Relaxed structures: I4/mcm Ba3SiO5(001) on P3221 SiO2(10-10)

1 cell of Ba3SiO5(001) on 2 of SiO2(10-10), with [100] along [1-21-3]; the film is strained by +5.0% and −5.0% in the plane and +0.5% along its normal. The learned potential PET-MAD placed the film on the substrate, for up to three pairs of terminations. DFT then relaxed up to 6 Å on each side of the interface, with the rest of the substrate held and the rest of the film rigid, and the same atoms of each slab alone.

The interface (24 Ba, 100 O and 38 Si atoms), relaxed in r2SCAN+rVV10:
162
Lattice="4.874 5.3827 0 -4.874 5.3827 0 0 0 60.48" pbc="T T F"
O -0.401 4.505 7.379
O -0.401 9.888 7.379
Si -0.031 3.753 8.631
Si -0.031 9.136 8.631
O -0.739 2.419 9.173
O -0.739 7.802 9.173
O -3.799 4.196 9.727
O 1.075 4.196 9.727
O -2.746 6.56 10.317
O 2.128 6.56 10.317
Si -1.279 1.794 10.562
Si -1.279 7.177 10.562
Si -3.714 5.38 10.838
Si 1.16 5.38 10.838
O -0.319 0.599 11.069
O -0.319 5.982 11.069
O -1.312 2.972 11.665
O -1.312 8.355 11.665
O -3.178 4.76 12.222
O 1.696 4.76 12.222
Si -2.255 3.579 12.825
Si 2.619 3.579 12.825
O 1.676 2.396 13.389
O 1.676 7.778 13.389
O -1.33 4.193 13.99
O 3.544 4.193 13.99
O -0.345 1.19 14.558
O -0.345 6.573 14.558
Si 1.132 1.794 14.784
Si 1.132 7.177 14.784
Si -1.305 5.383 15.084
Si 3.569 5.383 15.084
O -2.782 5.987 15.31
O 2.092 5.987 15.31
O 1.107 2.984 15.878
O 1.107 8.367 15.878
O -0.762 4.779 16.476
O 4.112 4.779 16.476
Si 0.173 3.588 17.044
Si 0.173 8.971 17.044
O -0.762 2.398 17.613
O -0.762 7.781 17.613
O -3.767 4.193 18.211
O 1.107 4.193 18.211
O -2.782 6.573 18.779
O 2.092 6.573 18.779
Si -1.305 1.794 19.005
Si -1.305 7.177 19.005
Si -3.742 5.383 19.305
Si 1.132 5.383 19.305
O -0.345 0.604 19.531
O -0.345 5.987 19.531
O -1.33 2.984 20.099
O -1.33 8.367 20.099
O -3.199 4.779 20.697
O 1.675 4.779 20.697
Si -2.264 3.588 21.266
Si 2.61 3.588 21.266
O 1.675 2.398 21.834
O 1.675 7.781 21.834
O -1.33 4.193 22.432
O 3.544 4.193 22.432
O -0.345 1.19 23
O -0.345 6.573 23
Si 1.132 1.794 23.226
Si 1.132 7.177 23.226
Si -1.322 5.379 23.51
Si 3.592 5.358 23.546
O -2.793 5.988 23.73
O 2.113 5.985 23.746
O 1.229 8.403 24.248
O 1.046 2.942 24.418
O 4.146 4.642 24.909
O -0.863 4.73 24.886
Si 0.468 9.089 25.476
Si 0.308 3.852 25.563
O 1.259 5.036 26.189
O -0.055 7.674 26.295
O -3.336 4.392 26.412
O -0.304 3.077 26.811
Si 1.029 6.408 26.98
O -2.451 6.777 27.01
O 2.41 7.102 27.224
O -0.096 0.59 27.428
Si -3.404 5.551 27.575
Si -1.186 7.472 27.716
Si -0.932 1.929 27.795
O -0.058 6.303 28.191
O -1.34 8.731 28.582
O -2.972 5.109 29.017
O -0.909 2.186 29.34
Ba -0.696 4.538 30.335
Ba -0.351 10.334 30.487
O 0.708 4.685 32.435
O -1.93 4.677 32.488
O -0.521 8.737 32.491
O -0.553 0.631 32.822
Si -0.586 4.682 33.445
Ba -2.982 7.397 33.531
Ba 1.841 7.362 33.519
Si -0.564 9.948 33.598
O -0.568 3.365 34.442
O -0.579 6 34.439
O 3.001 4.434 34.57
O 0.699 9.837 34.629
O 1.888 7.269 36.223
Ba -0.568 1.143 36.279
Ba -2.296 4.601 36.309
Ba 1.16 4.604 36.309
O -3.026 7.281 36.254
Ba -0.566 8.021 36.365
O 3.015 4.631 38.123
O 0.729 9.94 38.127
O -0.594 3.265 38.221
O -0.54 5.925 38.225
Si -0.566 9.977 39.122
Si -0.566 4.594 39.196
Ba -3.003 7.285 39.162
Ba 1.871 7.285 39.154
O 4.335 5.926 40.095
O -0.598 8.648 40.097
O -1.858 4.625 40.195
O 0.729 4.559 40.192
Ba -0.564 2.651 41.982
Ba -3.697 4.599 41.984
Ba 2.566 4.591 41.984
Ba -0.572 6.539 41.982
O -3.005 7.282 41.984
O 1.87 7.286 41.987
O -1.859 4.631 43.772
O 0.729 4.557 43.776
O 4.334 5.925 43.874
O -0.594 8.648 43.87
Si -0.566 4.595 44.771
Ba -3.003 7.285 44.803
Ba 1.871 7.285 44.811
Si -0.566 9.976 44.845
O -0.598 3.265 45.746
O -0.539 5.926 45.744
O 3.015 4.625 45.844
O 0.729 9.942 45.841
Ba -0.572 1.156 47.63
Ba -2.308 4.591 47.633
Ba 1.177 4.599 47.633
O -3.004 7.286 47.636
O 1.869 7.282 47.633
Ba -0.564 8.034 47.631
O 3.022 4.726 49.401
O 0.713 9.851 49.396
O -0.657 3.273 49.521
O -0.471 5.9 49.526
Ba 1.869 7.285 50.349
Ba -3.004 7.282 50.448
Si -0.568 9.975 50.409
Si -0.566 4.585 50.545
O -0.429 0.505 51.404
O -0.702 8.669 51.389
O 0.775 4.402 51.461
O -1.915 4.76 51.453
Ba -3.543 4.102 53.118
Ba 2.406 5.079 53.119
O 1.873 7.284 53.094

The strained slab of I4/mcm Ba3SiO5(001) alone (24 Ba, 40 O and 8 Si atoms), relaxed in r2SCAN+rVV10:
72
Lattice="4.874 5.3827 0 -4.874 5.3827 0 0 0 35.84" pbc="T T F"
O -2.731 6.969 6.685
Ba -3.913 4.982 6.799
Ba -0.479 6.531 6.92
O -1.858 4.516 8.229
O -0.317 8.605 8.451
O 0.713 4.944 8.596
O -0.312 0.495 8.821
Ba 1.744 2.339 9.23
Si -0.694 4.678 9.39
Ba 2.059 7.209 9.633
Si -0.426 9.813 9.579
O -0.607 3.342 10.358
O -0.948 5.976 10.365
O 3.082 4.375 10.475
O 0.777 9.599 10.649
O 1.93 7.107 12.21
Ba -0.493 1.022 12.314
Ba 1.193 4.486 12.314
Ba -2.277 4.552 12.329
Ba -0.579 7.887 12.317
O -3.056 7.282 12.448
O 3.029 4.545 14.116
O 0.743 9.854 14.12
O -0.58 3.179 14.214
O -0.526 5.84 14.218
Ba 1.885 7.199 15.147
Si -0.552 9.892 15.115
Si -0.552 4.508 15.19
Ba -2.989 7.199 15.155
O 4.349 5.84 16.088
O -0.584 8.563 16.09
O -1.845 4.539 16.188
O 0.743 4.473 16.185
Ba -0.55 2.565 17.975
Ba -3.683 4.513 17.977
Ba 2.581 4.506 17.977
Ba -0.558 6.453 17.974
O -2.991 7.196 17.977
O 1.884 7.2 17.98
O -1.845 4.545 19.765
O 0.743 4.472 19.769
O 4.348 5.84 19.867
O -0.58 8.562 19.863
Si -0.552 4.509 20.764
Ba -2.989 7.199 20.796
Ba 1.885 7.199 20.804
Si -0.552 9.891 20.838
O -0.584 3.18 21.739
O -0.525 5.84 21.736
O 3.03 4.539 21.837
O 0.743 9.856 21.834
Ba -0.558 1.071 23.623
Ba -2.293 4.506 23.626
Ba 1.191 4.513 23.626
O -2.99 7.2 23.629
O 1.883 7.197 23.626
Ba -0.55 7.948 23.624
O 3.036 4.64 25.394
O 0.727 9.766 25.389
O -0.643 3.187 25.514
O -0.458 5.815 25.519
Ba 1.883 7.199 26.342
Ba -2.99 7.196 26.441
Si -0.554 9.89 26.402
Si -0.552 4.499 26.538
O -1.901 4.675 27.445
O 4.459 5.802 27.397
O -0.688 8.583 27.382
O 0.789 4.317 27.454
Ba -3.529 4.016 29.111
Ba 2.42 4.993 29.112
O 1.887 7.199 29.087

The interface (24 Ba, 100 O and 38 Si atoms), relaxed in r2SCAN+rVV10:
162
Lattice="4.874 5.3827 0 -4.874 5.3827 0 0 0 57.6" pbc="T T F"
O 0.984 3.945 6.642
O 0.984 9.328 6.642
O -2.121 6.143 6.88
O 2.752 6.143 6.88
Si -3.406 5.165 7.431
Si 1.468 5.165 7.431
Si -1.036 1.584 7.649
Si -1.036 6.967 7.649
O 0.406 1.032 7.737
O 0.406 6.415 7.737
O -1.316 2.802 8.593
O -1.316 8.185 8.593
O -2.904 4.863 8.995
O 1.97 4.863 8.995
Si -2.238 3.586 9.691
Si 2.636 3.586 9.691
O 1.626 2.47 10.265
O 1.626 7.852 10.265
O -1.302 4.16 10.877
O 3.572 4.16 10.877
O -0.342 1.18 11.4
O -0.342 6.563 11.4
Si 1.129 1.802 11.645
Si 1.129 7.185 11.645
Si -1.305 5.383 11.946
Si 3.569 5.383 11.946
O -2.782 5.987 12.172
O 2.092 5.987 12.172
O 1.107 2.984 12.74
O 1.107 8.367 12.74
O -0.762 4.779 13.338
O 4.112 4.779 13.338
Si 0.173 3.588 13.906
Si 0.173 8.971 13.906
O -0.762 2.398 14.475
O -0.762 7.781 14.475
O -3.767 4.193 15.073
O 1.107 4.193 15.073
O -2.782 6.573 15.641
O 2.092 6.573 15.641
Si -1.305 1.794 15.867
Si -1.305 7.177 15.867
Si -3.742 5.383 16.167
Si 1.132 5.383 16.167
O -0.345 0.604 16.393
O -0.345 5.987 16.393
O -1.33 2.984 16.961
O -1.33 8.367 16.961
O -3.199 4.779 17.559
O 1.675 4.779 17.559
Si -2.264 3.588 18.127
Si 2.61 3.588 18.127
O 1.675 2.398 18.695
O 1.675 7.781 18.695
O -1.33 4.193 19.294
O 3.544 4.193 19.294
O -0.345 1.19 19.862
O -0.345 6.573 19.862
Si 1.132 1.794 20.088
Si 1.132 7.177 20.088
Si -1.305 5.383 20.388
Si 3.569 5.383 20.388
O -2.782 5.987 20.614
O 2.092 5.987 20.614
O 1.107 2.984 21.182
O 1.107 8.367 21.182
O 4.09 4.728 21.764
O -0.638 4.86 21.762
Si 0.159 3.585 22.339
Si 0.118 8.906 22.35
O -0.999 2.623 22.914
O -0.693 7.623 22.872
O -2.512 6.056 23.549
O 1.143 3.886 23.578
O 2.329 6.192 23.681
O 0.763 9.507 23.699
Si -1.199 6.785 24.149
Si -1.438 1.827 24.242
Si 1.441 5.151 24.521
Si -3.694 5.482 24.474
O -0.091 1.074 24.797
O -0.011 5.857 24.805
O -1.848 7.647 25.337
O -2.16 2.66 25.443
O 2.353 4.693 25.793
O -2.999 5.097 25.889
Si -1.615 8.809 26.417
Si -3.115 3.571 26.459
O 0.066 8.868 26.47
O 2.737 3.204 27.897
O -2.601 3.347 27.939
Ba 0.068 2.652 28.479
Ba 0.039 9.098 29.216
O -3.538 6.332 30.271
O 3.645 6.311 30.253
O 0.063 4.319 30.438
O 0.057 7.141 30.826
Si 0.05 0.706 31.237
Si 0.056 5.625 31.43
Ba -2.29 3.046 31.499
Ba 2.396 3.044 31.511
O 0.055 9.976 31.949
O 0.038 1.789 32.485
O -1.236 5.494 32.461
O 1.343 5.501 32.468
Ba 0.052 7.547 34.127
O -2.441 2.994 34.187
O 2.541 2.989 34.165
Ba -3.102 5.673 34.17
Ba 3.206 5.673 34.173
Ba 0.051 3.752 34.288
O -1.239 5.732 35.989
O 1.349 5.658 35.993
O 0.079 1.644 36.091
O 0.025 9.749 36.087
Ba -2.384 3.003 37.028
Ba 2.49 3.003 37.019
Si 0.053 5.696 36.988
Si 0.054 0.312 37.062
O 0.022 4.367 37.963
O 0.081 7.027 37.96
O -3.526 5.66 38.058
O 3.635 5.726 38.06
Ba 0.047 2.257 39.847
O -2.385 3 39.85
Ba 1.796 5.7 39.85
Ba 0.056 9.135 39.848
O 2.489 3.004 39.853
Ba -1.688 5.692 39.85
O -3.525 5.658 41.642
O 3.635 5.732 41.638
O 0.025 4.366 41.736
O 0.079 7.026 41.74
Si 0.053 0.313 42.637
Ba -2.384 3.003 42.668
Ba 2.49 3.003 42.677
Si 0.054 5.695 42.711
O 0.08 1.644 43.609
O 0.022 9.749 43.612
O -1.239 5.726 43.709
O 1.349 5.66 43.707
O -2.385 3.004 45.502
O 2.489 3 45.499
Ba 0.056 3.752 45.497
Ba -3.078 5.7 45.499
Ba 3.186 5.692 45.499
Ba 0.047 7.64 45.496
O 1.333 5.57 47.262
O -1.232 5.827 47.267
O 0.148 1.619 47.392
O -0.038 9.757 47.387
Ba 2.489 3.003 48.215
Ba -2.384 3 48.314
Si 0.051 5.694 48.275
Si 0.053 0.303 48.411
O -0.082 4.387 49.255
O -3.479 5.503 49.327
O 3.579 5.861 49.318
O 0.19 6.989 49.27
O 2.492 3.002 50.959
Ba 1.951 5.203 50.984
Ba -1.848 6.18 50.985
